Relaxed point defects in SrLuCuSe3 (Cmcm)

Each is one defect in a periodic cell, named by the atoms that it adds and removes. Nearby atoms may have rearranged, and its site needn't be the most stable one. Unless it was free, the lattice is the bulk crystal's, which may come from another functional.

One interstitial H atom (Cu10HLu10Se30Sr10, charge +1), loosely relaxed in r2SCAN+rVV10:
61
Lattice="0 0 10.3597 -10.0644 -6.7108 0 10.0644 -6.7108 0" pbc="T T T"
Lu 2.098 -6.65 0.009
Lu 6.053 -6.726 0
Se -4.033 -8.58 0.636
Se -2.013 -1.868 0.624
Se 2.002 -1.859 0.614
Se 4.013 -8.583 0.659
Se 0.022 -8.556 0.794
Sr -0.001 -3.347 2.542
Se -0.002 -12.39 2.558
Cu -4.035 -7.154 2.602
Cu 4.028 -7.152 2.615
Cu -8.056 -7.119 2.568
Cu 8.05 -7.117 2.575
Se -6.028 -5.703 2.573
Se -2.029 -5.72 2.578
Se 2.049 -5.683 2.617
Se 6.021 -5.701 2.587
Sr -4.024 -3.349 2.581
Sr 4.023 -3.336 2.572
Sr -2.057 -10.102 2.687
Sr 2.054 -10.098 2.746
Cu 0.019 -6.811 3.027
Se -2.015 -1.884 4.515
Se 2.006 -1.882 4.511
Se -4.045 -8.593 4.56
Se -0.006 -8.593 4.585
Se 4.038 -8.589 4.58
Lu -0.005 -0.035 5.136
Lu -6.051 -6.738 5.161
Lu -2.056 -6.728 5.232
Lu 6.043 -6.734 5.176
Lu 2.05 -6.724 5.256
Se -2.031 -11.593 5.778
Se 2.02 -11.592 5.774
Se -4.033 -4.87 5.821
Se -0.005 -4.886 5.84
Se 4.028 -4.87 5.844
Sr -0.016 -10.129 7.559
Sr 4.02 -10.082 7.734
Cu -8.062 -6.31 7.75
Se -0.008 -1.028 7.741
Sr -4.035 -10.086 7.758
Se -2.009 -7.776 7.8
Se 1.991 -7.774 7.831
Se -6.048 -7.737 7.759
Se 6.031 -7.746 7.771
Cu -4.013 -6.324 7.769
Cu -0.007 -6.323 7.796
Cu 3.997 -6.326 7.794
Cu 8.039 -6.312 7.757
Sr -2.012 -3.358 7.769
Sr 2 -3.36 7.778
Se -2.009 -11.547 9.693
Se 1.98 -11.539 9.681
Se -4.057 -4.844 9.705
Se 4.046 -4.837 9.723
Se -0.011 -4.89 9.754
H 0.417 -9.691 10.305
Lu -6.067 -6.724 10.347
Lu -2.111 -6.672 10.322
Lu 10.046 -6.711 10.328

One interstitial H atom (Cu10HLu10Se30Sr10, charge -1), relaxed in r2SCAN+rVV10:
61
Lattice="0 0 10.3597 -10.0644 -6.7108 0 10.0644 -6.7108 0" pbc="T T T"
Lu -0.007 -13.403 0.026
Lu -6.027 -6.69 0.001
Se 0.004 -8.555 0.634
Se -4.02 -8.538 0.631
Se 4.035 -8.55 0.649
Se -1.995 -1.866 0.616
Se 2.021 -1.829 0.644
Se 5.969 -5.451 2.488
Se -0.056 -12.424 2.615
Sr 1.995 -10.075 2.556
Sr -2.011 -10.017 2.591
Cu 7.857 -7.249 2.613
Cu -8.071 -7.083 2.602
Cu -4.018 -7.103 2.589
Cu 0.012 -7.1 2.585
Cu 4.03 -7.063 2.585
Se -6.038 -5.677 2.599
Se -2.001 -5.677 2.588
Se 2.003 -5.653 2.577
Sr 0.009 -3.324 2.58
Sr 3.991 -3.254 2.603
Sr -4.006 -3.338 2.691
H 6.28 -7.871 3.199
Se -0.01 -8.57 4.528
Se 3.914 -8.61 4.533
Se -4.017 -8.548 4.549
Se 2.052 -1.84 4.556
Se -1.77 -1.989 4.716
Lu 6.094 -6.865 4.936
Lu -10.049 -6.719 5.212
Lu -6.024 -6.697 5.2
Lu -1.999 -6.71 5.185
Lu 2.031 -6.717 5.168
Se -2.014 -11.604 5.778
Se 2.042 -11.558 5.841
Se 0.016 -4.885 5.832
Se 4.062 -4.903 5.76
Se -4.011 -4.846 5.83
Sr -4.02 -10.142 7.682
Sr -0.002 -10.097 7.731
Se 6.049 -7.717 7.704
Cu 4.012 -6.32 7.735
Sr 2.039 -3.387 7.704
Sr -1.989 -3.32 7.75
Sr 4.045 -10.04 7.78
Se -6.015 -7.753 7.781
Se -2.02 -7.763 7.769
Se 2.006 -7.753 7.771
Cu -8.012 -6.304 7.788
Cu -4.014 -6.305 7.775
Cu -0.009 -6.332 7.777
Cu 8.082 -6.319 7.753
Se 0.049 -1.017 7.817
Se -2.006 -11.554 9.692
Se 2.017 -11.543 9.729
Se -4.017 -4.84 9.709
Se 0.008 -4.845 9.7
Se 4.021 -4.846 9.67
Lu -2.008 -6.697 10.349
Lu 6.041 -6.709 10.344
Lu 2.028 -6.696 10.352
